Relaxed structures from a DFT study of the reaction GeCl2(g) → GeCl2* (addition to dangling bonds; the Ge atom bridges the two sites) at two bonded surface atoms (bare Si and bare Si) on otherwise H-covered Si(110)

They can include metastable forms and reference structures, such as a clean host or a free molecule. Learned potentials proposed many of the starting structures, and made any amorphous part.

A slab (Cl2GeH22Si60), relaxed in r2SCAN+rVV10 with the first 24 atoms held:
85
Lattice="11.5311 0 0 0 10.8716 0 0 0 27.5" pbc="T T F"
H 0 0.499 6
H 3.844 0.499 6
H 7.687 0.499 6
H 1.922 3.578 6
H 5.766 3.578 6
H 9.609 3.578 6
H 0 5.934 6
H 3.844 5.934 6
H 7.687 5.934 6
H 1.922 9.014 6
H 5.766 9.014 6
H 9.609 9.014 6
Si 0 1.359 7.217
Si 3.844 1.359 7.217
Si 7.687 1.359 7.217
Si 1.922 2.718 7.217
Si 5.766 2.718 7.217
Si 9.609 2.718 7.217
Si 0 6.795 7.217
Si 3.844 6.795 7.217
Si 7.687 6.795 7.217
Si 1.922 8.154 7.217
Si 5.766 8.154 7.217
Si 9.609 8.154 7.217
Si 1.921 4.074 9.133
Si 5.765 4.076 9.128
Si 9.61 4.079 9.128
Si 0.003 5.439 9.133
Si 3.843 5.435 9.129
Si 7.686 5.434 9.123
Si 1.922 9.513 9.13
Si 5.765 9.514 9.132
Si 9.609 9.515 9.131
Si 0.001 10.868 9.128
Si 3.842 10.87 9.133
Si 7.686 10.87 9.13
Si 1.917 2.705 11.049
Si 5.763 2.708 11.04
Si 9.607 2.703 11.033
Si 0.005 6.808 11.048
Si 3.846 6.804 11.042
Si 7.688 6.807 11.03
Si 7.685 1.347 11.054
Si 11.524 1.343 11.053
Si 3.844 1.353 11.058
Si 1.93 8.17 11.061
Si 5.764 8.166 11.06
Si 9.611 8.161 11.056
Si 1.92 4.086 12.95
Si 5.758 4.072 12.949
Si 9.616 4.055 12.946
Si 7.688 5.403 12.908
Si 11.522 5.43 12.949
Si 3.862 0.028 13.011
Si 7.689 0.01 12.995
Si 3.842 5.441 12.951
Si 1.928 9.535 12.989
Si 5.771 9.515 12.998
Si 9.592 9.489 13.003
Si 11.522 10.862 12.986
Si 7.646 6.735 14.82
Si 0.022 1.372 14.885
Si 7.694 1.394 14.897
Si 3.907 1.49 14.88
Si 1.928 2.745 14.875
Si 9.633 2.716 14.875
Si 5.843 2.837 14.942
Si 3.8 6.805 14.862
Si 11.523 6.767 14.875
Si 1.884 8.148 14.88
Si 5.751 8.109 14.892
Si 9.583 8.078 14.913
H 9.67 3.637 16.048
H 7.527 5.75 16.01
H 0.024 0.509 16.105
H 7.683 0.508 16.097
H 1.915 3.627 16.083
H 0.027 5.887 16.082
H 3.762 5.918 16.065
H 5.828 8.931 16.133
H 9.55 8.934 16.137
H 1.863 8.984 16.114
Cl 3.902 0.335 16.626
Ge 6.022 4.414 16.927
Cl 7.483 3.177 18.032

A slab (Cl2GeH22Si60), relaxed in r2SCAN+rVV10 with the first 24 atoms held:
85
Lattice="11.5311 0 0 0 10.8716 0 0 0 27.5" pbc="T T F"
H 0 0.499 6
H 3.844 0.499 6
H 7.687 0.499 6
H 1.922 3.578 6
H 5.766 3.578 6
H 9.609 3.578 6
H 0 5.934 6
H 3.844 5.934 6
H 7.687 5.934 6
H 1.922 9.014 6
H 5.766 9.014 6
H 9.609 9.014 6
Si 0 1.359 7.217
Si 3.844 1.359 7.217
Si 7.687 1.359 7.217
Si 1.922 2.718 7.217
Si 5.766 2.718 7.217
Si 9.609 2.718 7.217
Si 0 6.795 7.217
Si 3.844 6.795 7.217
Si 7.687 6.795 7.217
Si 1.922 8.154 7.217
Si 5.766 8.154 7.217
Si 9.609 8.154 7.217
Si 0.001 0 9.128
Si 3.846 0.004 9.139
Si 7.684 0.002 9.127
Si 1.924 4.075 9.127
Si 5.764 4.071 9.14
Si 9.608 4.077 9.129
Si 0.001 5.43 9.126
Si 3.845 5.432 9.127
Si 7.685 5.432 9.128
Si 1.923 9.516 9.13
Si 5.765 9.515 9.13
Si 9.609 9.518 9.126
Si 7.685 1.36 11.044
Si 11.53 1.358 11.046
Si 1.922 2.716 11.045
Si 9.608 2.716 11.046
Si 3.842 6.796 11.04
Si 7.691 6.8 11.039
Si 11.529 6.792 11.039
Si 1.919 8.15 11.043
Si 5.764 8.151 11.045
Si 9.614 8.152 11.037
Si 3.846 1.36 11.071
Si 5.766 2.727 11.081
Si 1.919 4.092 12.947
Si 7.693 10.851 12.943
Si 5.772 4.122 12.992
Si 9.61 4.072 12.966
Si 11.524 5.44 12.962
Si 3.838 5.456 12.967
Si 7.703 5.451 12.96
Si 1.904 9.496 12.97
Si 5.772 9.497 12.973
Si 9.613 9.497 12.962
Si 3.835 10.834 12.983
Si 11.526 10.868 12.963
Si 7.662 1.356 14.825
Si 3.881 1.471 14.781
Si 11.53 1.361 14.873
Si 1.905 2.731 14.857
Si 9.594 2.693 14.87
Si 5.795 2.78 14.918
Si 3.838 6.812 14.882
Si 7.696 6.795 14.88
Si 11.529 6.793 14.882
Si 1.911 8.143 14.887
Si 5.774 8.131 14.885
Si 9.612 8.142 14.883
H 0.014 0.495 16.09
H 7.656 0.497 16.052
H 1.922 3.597 16.07
H 9.575 3.56 16.089
H 3.832 5.92 16.078
H 7.696 5.901 16.082
H 11.524 5.908 16.087
H 1.897 9.029 16.09
H 5.797 9.003 16.096
H 9.616 9.026 16.089
Cl 4.024 0.532 16.723
Ge 5.716 2.707 17.448
Cl 4.079 4.047 18.049

A slab (Cl2GeH22Si60), relaxed in r2SCAN+rVV10 with the first 24 atoms held:
85
Lattice="11.5311 0 0 0 10.8716 0 0 0 27.5" pbc="T T F"
H 0 0.499 6
H 3.844 0.499 6
H 7.687 0.499 6
H 1.922 3.578 6
H 5.766 3.578 6
H 9.609 3.578 6
H 0 5.934 6
H 3.844 5.934 6
H 7.687 5.934 6
H 1.922 9.014 6
H 5.766 9.014 6
H 9.609 9.014 6
Si 0 1.359 7.217
Si 3.844 1.359 7.217
Si 7.687 1.359 7.217
Si 1.922 2.718 7.217
Si 5.766 2.718 7.217
Si 9.609 2.718 7.217
Si 0 6.795 7.217
Si 3.844 6.795 7.217
Si 7.687 6.795 7.217
Si 1.922 8.154 7.217
Si 5.766 8.154 7.217
Si 9.609 8.154 7.217
Si 7.685 0.006 9.131
Si 1.924 4.082 9.122
Si 5.768 4.073 9.141
Si 9.61 4.078 9.129
Si 0 5.435 9.128
Si 3.849 5.435 9.13
Si 7.687 5.433 9.129
Si 1.919 9.513 9.131
Si 5.77 9.512 9.129
Si 9.602 9.511 9.133
Si 3.845 10.864 9.124
Si 11.527 10.869 9.13
Si 3.85 1.377 11.033
Si 7.687 1.366 11.05
Si 11.527 1.365 11.043
Si 1.918 2.724 11.039
Si 3.853 6.793 11.049
Si 11.528 6.801 11.041
Si 5.775 8.148 11.043
Si 1.927 8.15 11.047
Si 5.77 2.734 11.086
Si 9.606 2.727 11.051
Si 7.682 6.772 11.058
Si 9.602 8.149 11.053
Si 1.905 4.123 12.925
Si 3.861 10.819 12.94
Si 0.004 0.007 12.958
Si 7.705 0.009 12.964
Si 9.599 4.076 12.979
Si 7.668 5.426 12.999
Si 3.841 5.454 12.983
Si 11.503 5.46 12.968
Si 1.908 9.505 12.97
Si 5.803 9.499 12.965
Si 9.616 9.511 12.97
Si 5.727 4.053 13.052
Si 3.967 1.688 14.458
Si 1.934 2.749 14.839
Si 0.027 1.371 14.867
Si 7.695 1.365 14.872
Si 9.627 2.708 14.889
Si 3.842 6.812 14.898
Si 7.687 6.807 14.898
Si 11.527 6.812 14.89
Si 5.766 8.149 14.886
Si 1.922 8.151 14.888
Si 9.605 8.154 14.886
Si 5.844 2.809 15.14
H 2.036 3.616 16.045
H 0.067 0.509 16.085
H 7.741 0.472 16.069
H 9.633 3.584 16.096
H 0.001 5.923 16.09
H 3.841 5.931 16.102
H 7.694 5.935 16.107
H 9.607 9.037 16.09
H 1.92 9.052 16.081
H 5.756 9.058 16.074
Ge 5.778 2.896 17.762
Cl 3.966 4.135 18.174
Cl 7.397 4.373 18.188
